Relaxed structures from a DFT study of these cases:
- (2,4-dimethylpentadienyl)(ethylcyclopentadienyl)ruthenium adsorbed on a full inhibitor layer of aniline (bound by aniline → C6H6N* + ½ H2; 4.5 per nm²) on bare TiN(100)
- the reaction Ru(EtCp)(dmpd) → Ru(dmpd)* + EtCp* (Ru(EtCp)(dmpd) = (2,4-dimethylpentadienyl)(ethylcyclopentadienyl)ruthenium) at a full inhibitor layer of aniline (bound by aniline → C6H6N* + ½ H2; 4.5 per nm²) on bare TiN(100)
- the reaction Ru(EtCp)(dmpd) → Ru(EtCp)* + dmpd* (Ru(EtCp)(dmpd) = (2,4-dimethylpentadienyl)(ethylcyclopentadienyl)ruthenium) at a full inhibitor layer of aniline (bound by aniline → C6H6N* + ½ H2; 4.5 per nm²) on bare TiN(100)
- the reaction [C6H5N]H* + Ru(EtCp)(dmpd) → [C6H5N]Ru(EtCp)* + Hdmpd (Ru(EtCp)(dmpd) = (2,4-dimethylpentadienyl)(ethylcyclopentadienyl)ruthenium) at a full inhibitor layer of aniline (bound by aniline → C6H6N* + ½ H2; 4.5 per nm²) on bare TiN(100)
- (2,4-dimethylpentadienyl)(ethylcyclopentadienyl)ruthenium adsorbed on a full inhibitor layer of aniline (bound by aniline → C6H6N* + ½ H2; 4.5 per nm²), less one molecule per cell, on bare TiN(100)
- the reaction Ru(EtCp)(dmpd) → Ru(EtCp)* + dmpd* (Ru(EtCp)(dmpd) = (2,4-dimethylpentadienyl)(ethylcyclopentadienyl)ruthenium) at a full inhibitor layer of aniline (bound by aniline → C6H6N* + ½ H2; 4.5 per nm²), less one molecule per cell, on bare TiN(100)
- the reaction [C6H5N]H* + Ru(EtCp)(dmpd) → [C6H5N]Ru(EtCp)* + Hdmpd (Ru(EtCp)(dmpd) = (2,4-dimethylpentadienyl)(ethylcyclopentadienyl)ruthenium) at a full inhibitor layer of aniline (bound by aniline → C6H6N* + ½ H2; 4.5 per nm²), less one molecule per cell, on bare TiN(100)

They can include metastable forms and reference structures, such as a clean host or a free molecule. Learned potentials proposed many of the starting structures, and made any amorphous part.

A slab (C56H62N87RuTi80), relaxed in r2SCAN+rVV10 with the first 80 atoms held:
286
Lattice="13.3585 0 0 0 13.3585 0 0 0 30" pbc="T T F"
N 0 0 6
N 6.679 0 6
Ti 4.676 0.668 6
Ti 11.355 0.668 6
N 2.672 1.336 6
N 9.351 1.336 6
Ti 0.668 2.004 6
Ti 7.347 2.004 6
N 5.343 2.672 6
N 12.023 2.672 6
Ti 3.34 3.34 6
Ti 10.019 3.34 6
N 1.336 4.008 6
N 8.015 4.008 6
Ti 6.011 4.676 6
Ti 12.691 4.676 6
N 4.008 5.343 6
N 10.687 5.343 6
Ti 2.004 6.011 6
Ti 8.683 6.011 6
N 0 6.679 6
N 6.679 6.679 6
Ti 4.676 7.347 6
Ti 11.355 7.347 6
N 2.672 8.015 6
N 9.351 8.015 6
Ti 0.668 8.683 6
Ti 7.347 8.683 6
N 5.343 9.351 6
N 12.023 9.351 6
Ti 3.34 10.019 6
Ti 10.019 10.019 6
N 1.336 10.687 6
N 8.015 10.687 6
Ti 6.011 11.355 6
Ti 12.691 11.355 6
N 4.008 12.023 6
N 10.687 12.023 6
Ti 2.004 12.691 6
Ti 8.683 12.691 6
Ti 0 0 8.112
Ti 6.679 0 8.112
N 4.676 0.668 8.112
N 11.355 0.668 8.112
Ti 2.672 1.336 8.112
Ti 9.351 1.336 8.112
N 0.668 2.004 8.112
N 7.347 2.004 8.112
Ti 5.343 2.672 8.112
Ti 12.023 2.672 8.112
N 3.34 3.34 8.112
N 10.019 3.34 8.112
Ti 1.336 4.008 8.112
Ti 8.015 4.008 8.112
N 6.011 4.676 8.112
N 12.691 4.676 8.112
Ti 4.008 5.343 8.112
Ti 10.687 5.343 8.112
N 2.004 6.011 8.112
N 8.683 6.011 8.112
Ti 0 6.679 8.112
Ti 6.679 6.679 8.112
N 4.676 7.347 8.112
N 11.355 7.347 8.112
Ti 2.672 8.015 8.112
Ti 9.351 8.015 8.112
N 0.668 8.683 8.112
N 7.347 8.683 8.112
Ti 5.343 9.351 8.112
Ti 12.023 9.351 8.112
N 3.34 10.019 8.112
N 10.019 10.019 8.112
Ti 1.336 10.687 8.112
Ti 8.015 10.687 8.112
N 6.011 11.355 8.112
N 12.691 11.355 8.112
Ti 4.008 12.023 8.112
Ti 10.687 12.023 8.112
N 2.004 12.691 8.112
N 8.683 12.691 8.112
N 13.355 0.007 10.241
Ti 4.685 0.657 10.23
Ti 11.342 0.666 10.233
N 2.678 1.332 10.25
N 9.35 1.332 10.238
Ti 0.688 2.026 10.214
Ti 7.358 1.99 10.235
N 5.342 2.678 10.242
N 12.019 2.679 10.24
Ti 3.315 3.345 10.232
Ti 9.987 3.358 10.225
Ti 6.055 4.692 10.231
Ti 12.725 4.689 10.222
N 4.009 5.344 10.248
N 10.688 5.344 10.246
Ti 1.966 6.012 10.23
Ti 8.648 6.005 10.223
Ti 4.7 7.337 10.228
Ti 11.387 7.33 10.223
N 2.68 8.009 10.248
N 9.36 8.01 10.237
Ti 0.677 8.675 10.224
Ti 7.348 8.678 10.232
N 5.338 9.359 10.241
N 12.016 9.353 10.237
Ti 3.307 10.03 10.235
Ti 9.983 10.039 10.218
Ti 12.729 11.34 10.215
Ti 6.055 11.366 10.235
N 4.014 12.02 10.249
N 10.687 12.024 10.243
Ti 1.995 12.686 10.227
Ti 8.644 12.686 10.22
N 6.672 0.005 10.261
N 1.339 4.013 10.257
N 8.016 4 10.259
N 0.001 6.683 10.257
N 6.68 6.685 10.262
N 1.338 10.684 10.253
N 8.016 10.682 10.254
Ti 5.351 2.66 12.222
Ti 12.037 2.66 12.22
Ti 4.011 5.353 12.239
Ti 9.35 8.024 12.213
Ti 5.36 9.343 12.224
Ti 12.036 9.358 12.223
Ti 3.987 12.03 12.249
Ti 10.69 12.031 12.227
Ti 13.351 13.352 12.232
N 4.647 0.67 12.334
Ti 9.348 1.331 12.258
Ti 2.649 1.35 12.291
N 0.655 1.993 12.292
N 7.342 1.985 12.314
N 3.361 3.349 12.346
N 10.037 3.343 12.318
N 6.016 4.679 12.347
N 12.672 4.674 12.321
Ti 10.692 5.337 12.255
N 8.705 6.016 12.328
N 4.66 7.353 12.343
N 11.345 7.366 12.322
Ti 2.659 8.023 12.257
N 0.667 8.673 12.3
N 7.359 8.683 12.333
N 3.351 10.027 12.35
N 10.036 10.018 12.336
N 6.013 11.353 12.341
N 12.674 11.367 12.347
N 1.999 12.694 12.341
N 8.694 12.699 12.319
N 11.36 0.669 12.384
N 2.014 6.02 12.356
Ti 1.366 4.026 12.483
Ti 8.036 3.995 12.505
Ti 6.67 6.67 12.521
Ti 13.326 6.688 12.524
Ti 1.339 10.687 12.494
Ti 6.653 13.342 12.519
Ti 8.06 10.678 12.554
H 10.01 2.022 14.184
H 10.58 6.386 14.285
H 3.194 8.859 14.351
N 6.517 0.103 14.507
N 1.228 3.818 14.471
N 8.012 3.801 14.479
H 4.951 4.797 14.491
N 13.251 6.639 14.502
N 6.702 6.832 14.51
N 1.122 10.536 14.465
N 8.133 10.78 14.504
H 3.224 2.071 14.587
H 5.334 11.06 14.63
H 10.019 8.856 14.661
H 7.598 11.62 14.739
H 7.013 0.932 14.827
H 0.486 4.418 14.821
H 7.322 7.579 14.815
H 0.412 11.165 14.827
H 7.39 4.474 14.919
H 0.794 6.845 14.929
C 2.27 1.689 14.955
C 9.394 1.887 15.07
C 1.18 2.587 15.064
C 11.011 5.942 15.179
C 2.535 8.708 15.206
C 8.444 2.882 15.393
C 12.386 6.123 15.437
C 1.469 9.612 15.406
H 3.05 13.104 15.414
C 2.199 0.408 15.493
C 5.167 5.201 15.476
C 5.124 11.704 15.477
C 5.699 12.992 15.514
C 6.1 6.254 15.6
C 9.686 9.255 15.616
C 8.711 10.272 15.643
H 10.468 0.14 15.675
C 0.027 2.135 15.741
H 12.539 2.81 15.853
H 9.093 5.421 15.941
C 9.754 0.898 15.979
H 3.755 7.151 16.02
C 10.151 5.464 16.158
C 2.913 7.807 16.194
C 1.054 13.337 16.151
C 13.334 0.856 16.272
H 3.824 3.848 16.452
H 4.014 10.2 16.519
C 4.553 4.64 16.588
C 0.785 9.532 16.64
C 4.407 11.207 16.561
H 1.028 12.353 16.602
C 5.453 0.412 16.664
H 5.858 1.416 16.707
C 7.963 2.887 16.722
C 12.846 5.748 16.719
H 11.043 8.035 16.734
H 12.438 0.541 16.797
C 10.28 8.801 16.787
H 13.291 10.184 16.809
H 0.54 5.882 16.942
C 6.404 6.692 16.909
C 8.343 10.784 16.907
H 7.263 3.663 17.021
H 7.124 7.496 17.036
H 7.586 11.56 16.954
C 9.231 0.894 17.264
C 10.627 5.088 17.406
C 2.248 7.77 17.413
C 8.36 1.921 17.63
C 1.176 8.639 17.621
H 1.04 3.751 17.671
C 11.986 5.233 17.675
C 4.206 11.978 17.698
C 4.732 13.268 17.732
C 4.858 5.094 17.866
H 9.508 0.123 17.971
C 5.792 6.121 18.011
C 9.907 9.321 18.021
C 8.928 10.312 18.068
H 9.951 4.7 18.157
H 2.564 7.073 18.178
H 2.523 1.66 18.424
H 3.651 11.581 18.538
H 4.581 0.533 18.604
H 7.965 1.955 18.64
C 1.616 3.692 18.58
H 12.378 4.929 18.641
H 0.628 8.611 18.557
H 12.198 1.828 18.674
H 4.372 4.662 18.73
H 0.276 13.268 18.847
H 10.369 8.954 18.93
C 2.394 2.572 18.992
H 6.042 6.489 19
H 8.615 10.723 19.022
H 5.562 2.338 19.553
C 1.694 4.688 19.591
H 1.206 5.651 19.573
C 12.27 2.049 19.735
C 0.065 13.139 19.908
H 12.634 12.386 19.999
H 11.396 2.559 20.119
C 2.968 2.864 20.272
H 0.964 12.75 20.391
C 12.975 1.083 20.515
Ru 0.765 2.904 20.471
C 5.405 2.417 20.631
C 2.53 4.179 20.64
H 3.796 0.975 20.786
H 5.614 3.451 20.914
C 3.97 2.033 21.006
H 6.131 1.773 21.132
H 11.687 3.697 21.519
H 2.808 4.705 21.542
C 0.047 1.38 21.845
C 12.71 3.77 21.86
H 3.829 2.153 22.084
H 0.665 0.627 22.327
H 12.949 4.74 22.289
C 0.018 2.664 22.471
C 0.839 2.856 23.717
H 1.682 2.164 23.764
H 1.221 3.876 23.768
H 0.22 2.696 24.605

A slab (C56H62N87RuTi80), relaxed in r2SCAN+rVV10 with the first 80 atoms held:
286
Lattice="13.3585 0 0 0 13.3585 0 0 0 30" pbc="T T F"
N 0 0 6
N 6.679 0 6
Ti 4.676 0.668 6
Ti 11.355 0.668 6
N 2.672 1.336 6
N 9.351 1.336 6
Ti 0.668 2.004 6
Ti 7.347 2.004 6
N 5.343 2.672 6
N 12.023 2.672 6
Ti 3.34 3.34 6
Ti 10.019 3.34 6
N 1.336 4.008 6
N 8.015 4.008 6
Ti 6.011 4.676 6
Ti 12.691 4.676 6
N 4.008 5.343 6
N 10.687 5.343 6
Ti 2.004 6.011 6
Ti 8.683 6.011 6
N 0 6.679 6
N 6.679 6.679 6
Ti 4.676 7.347 6
Ti 11.355 7.347 6
N 2.672 8.015 6
N 9.351 8.015 6
Ti 0.668 8.683 6
Ti 7.347 8.683 6
N 5.343 9.351 6
N 12.023 9.351 6
Ti 3.34 10.019 6
Ti 10.019 10.019 6
N 1.336 10.687 6
N 8.015 10.687 6
Ti 6.011 11.355 6
Ti 12.691 11.355 6
N 4.008 12.023 6
N 10.687 12.023 6
Ti 2.004 12.691 6
Ti 8.683 12.691 6
Ti 0 0 8.112
Ti 6.679 0 8.112
N 4.676 0.668 8.112
N 11.355 0.668 8.112
Ti 2.672 1.336 8.112
Ti 9.351 1.336 8.112
N 0.668 2.004 8.112
N 7.347 2.004 8.112
Ti 5.343 2.672 8.112
Ti 12.023 2.672 8.112
N 3.34 3.34 8.112
N 10.019 3.34 8.112
Ti 1.336 4.008 8.112
Ti 8.015 4.008 8.112
N 6.011 4.676 8.112
N 12.691 4.676 8.112
Ti 4.008 5.343 8.112
Ti 10.687 5.343 8.112
N 2.004 6.011 8.112
N 8.683 6.011 8.112
Ti 0 6.679 8.112
Ti 6.679 6.679 8.112
N 4.676 7.347 8.112
N 11.355 7.347 8.112
Ti 2.672 8.015 8.112
Ti 9.351 8.015 8.112
N 0.668 8.683 8.112
N 7.347 8.683 8.112
Ti 5.343 9.351 8.112
Ti 12.023 9.351 8.112
N 3.34 10.019 8.112
N 10.019 10.019 8.112
Ti 1.336 10.687 8.112
Ti 8.015 10.687 8.112
N 6.011 11.355 8.112
N 12.691 11.355 8.112
Ti 4.008 12.023 8.112
Ti 10.687 12.023 8.112
N 2.004 12.691 8.112
N 8.683 12.691 8.112
Ti 11.345 0.598 10.227
Ti 4.702 0.657 10.218
N 2.675 1.33 10.232
Ti 0.67 2.03 10.226
Ti 7.362 1.993 10.241
N 5.345 2.675 10.239
N 12.014 2.666 10.245
Ti 9.999 3.346 10.234
Ti 3.315 3.354 10.218
N 1.336 4.008 10.249
Ti 6.062 4.679 10.225
Ti 12.727 4.694 10.229
N 4.006 5.343 10.243
N 10.687 5.341 10.246
Ti 1.953 6.003 10.216
Ti 8.642 5.987 10.21
N 6.675 6.68 10.246
Ti 4.695 7.329 10.207
Ti 11.368 7.338 10.226
N 2.673 8.011 10.225
N 9.355 8.015 10.247
Ti 0.663 8.697 10.24
Ti 7.352 8.673 10.218
N 5.344 9.361 10.238
N 12.008 9.354 10.243
Ti 3.32 10.032 10.205
Ti 10.006 10.087 10.242
Ti 6.06 11.383 10.241
Ti 12.682 11.356 10.247
N 4.013 12.024 10.241
N 10.685 12.019 10.217
Ti 1.973 12.671 10.228
N 6.696 0.004 10.281
N 13.356 0.004 10.251
N 9.36 1.325 10.26
N 8.023 3.993 10.259
N 13.35 6.694 10.26
N 1.329 10.686 10.262
N 8.016 10.683 10.271
Ti 8.692 12.67 10.277
Ti 2.67 1.357 12.216
Ti 5.355 2.668 12.22
Ti 12.044 2.673 12.229
Ti 3.992 5.341 12.23
Ti 10.682 5.338 12.235
Ti 2.679 8.025 12.206
Ti 9.326 7.989 12.228
Ti 5.345 9.346 12.217
Ti 12.003 9.382 12.243
Ti 4 12.032 12.228
N 4.645 0.671 12.316
N 11.36 0.663 12.306
Ti 9.374 1.32 12.263
N 0.673 2.01 12.32
N 7.368 2.021 12.332
N 3.362 3.334 12.332
N 6.001 4.673 12.319
N 2.014 6.028 12.309
N 8.686 6.018 12.306
N 4.635 7.349 12.292
N 11.312 7.352 12.325
N 7.34 8.648 12.287
N 0.669 8.7 12.335
N 3.372 10.003 12.297
N 10.011 9.998 12.326
N 12.692 11.353 12.331
N 2.01 12.699 12.349
Ti 13.347 13.326 12.292
N 10.042 3.322 12.367
N 12.677 4.684 12.354
N 5.999 11.377 12.374
N 8.721 12.686 12.391
Ti 1.362 4.013 12.521
Ti 6.626 6.671 12.476
Ti 13.314 6.681 12.501
Ti 1.391 10.67 12.519
Ti 8.037 10.661 12.495
Ti 6.643 0.003 12.56
Ti 8.064 4.001 12.582
Ti 10.774 12.123 12.967
H 0.915 0.432 14.273
H 2.353 8.053 14.316
N 6.413 6.815 14.442
H 9.629 8.406 14.443
N 6.57 0.471 14.494
H 2.841 1.865 14.486
H 12.41 2.445 14.533
N 1.429 4.139 14.472
N 8.112 4.298 14.512
H 5.179 4.403 14.541
N 13.257 6.904 14.475
H 11.894 10.15 14.491
N 7.769 10.393 14.466
N 1.75 10.705 14.488
H 7.089 1.342 14.578
H 7.724 5.248 14.551
H 1.031 5.035 14.75
H 0.427 7.742 14.699
H 10.1 10.483 14.67
H 11.625 4.762 14.756
H 6.871 7.668 14.757
H 7.15 11.119 14.82
H 1.616 11.644 14.85
C 11.103 10.775 14.949
C 0.093 0.485 14.976
C 12.532 1.562 15.151
H 5.228 11.592 15.21
H 8.782 12.235 15.213
H 9.297 2.034 15.289
C 2.485 8.512 15.291
Ru 11.437 12.825 15.262
C 9.058 8.52 15.366
C 2.485 2.194 15.462
C 5.141 4.982 15.458
C 5.711 6.266 15.496
C 8.1 9.546 15.495
C 2.214 9.881 15.482
C 1.784 3.405 15.57
C 12.699 6.423 15.635
C 5.985 0.202 15.706
C 11.864 5.294 15.675
C 8.377 3.903 15.8
C 9.393 12.791 15.927
H 8.911 0.396 15.996
C 5.34 12.344 15.988
C 8.95 2.667 16.101
H 2.893 6.595 16.147
H 13.32 10.144 16.175
C 0.088 13.105 16.198
H 10.199 6.989 16.317
C 2.743 7.651 16.345
H 3.328 0.504 16.449
C 11.351 10.993 16.362
H 0.711 12.261 16.422
C 12.02 1.484 16.462
H 6.492 2.124 16.536
C 9.448 7.754 16.452
C 2.797 1.438 16.574
H 4.298 3.376 16.582
C 4.678 4.385 16.623
C 6.049 1.158 16.745
H 7.698 5.742 16.679
C 5.67 6.948 16.724
H 6.042 7.96 16.755
C 7.524 9.707 16.772
C 2.354 10.347 16.806
H 11.337 2.184 16.897
C 1.45 3.843 16.868
H 10.703 3.991 16.891
C 8.071 4.752 16.882
C 11.369 4.835 16.886
C 12.998 7.048 16.863
H 0.293 7.904 16.854
C 12.564 10.325 16.93
H 6.776 10.476 16.898
H 0.926 4.784 16.985
H 2.245 11.406 17.001
C 12.605 0.403 17.145
C 9.367 12.061 17.23
H 12.236 9.359 17.325
C 4.907 12.066 17.281
C 9.113 2.27 17.423
C 10.302 11.122 17.376
H 4.499 11.089 17.49
H 9.556 1.307 17.628
C 8.892 7.965 17.71
C 2.755 8.126 17.65
C 2.459 1.885 17.845
C 4.743 5.039 17.847
H 13.004 10.872 17.765
C 5.236 6.337 17.882
C 7.921 8.947 17.855
C 2.584 9.487 17.864
H 7.343 12.294 17.888
C 5.571 0.887 18.01
C 1.784 3.094 17.98
C 11.681 5.456 18.088
C 12.504 6.576 18.065
C 8.231 4.349 18.19
H 10.352 10.477 18.249
C 8.354 12.331 18.287
C 5.018 13.001 18.302
C 8.742 3.087 18.479
H 2.904 7.444 18.475
H 9.214 7.36 18.548
C 12.345 0.055 18.578
H 11.672 12.553 18.624
H 2.737 1.3 18.71
H 4.407 4.538 18.747
H 8.462 13.335 18.706
H 5.646 1.654 18.774
H 5.278 6.888 18.816
H 7.459 9.126 18.821
H 2.627 9.891 18.871
H 0.883 12.394 18.923
H 11.792 0.886 19.028
H 1.515 3.464 18.964
H 7.956 5.032 18.987
H 11.275 5.073 19.016
H 12.766 7.091 18.983
H 8.437 11.61 19.103
H 4.685 12.759 19.304
C 0.233 13.124 19.412
H 8.866 2.752 19.502
H 0.818 0.668 19.577
H 13.308 12.716 20.385
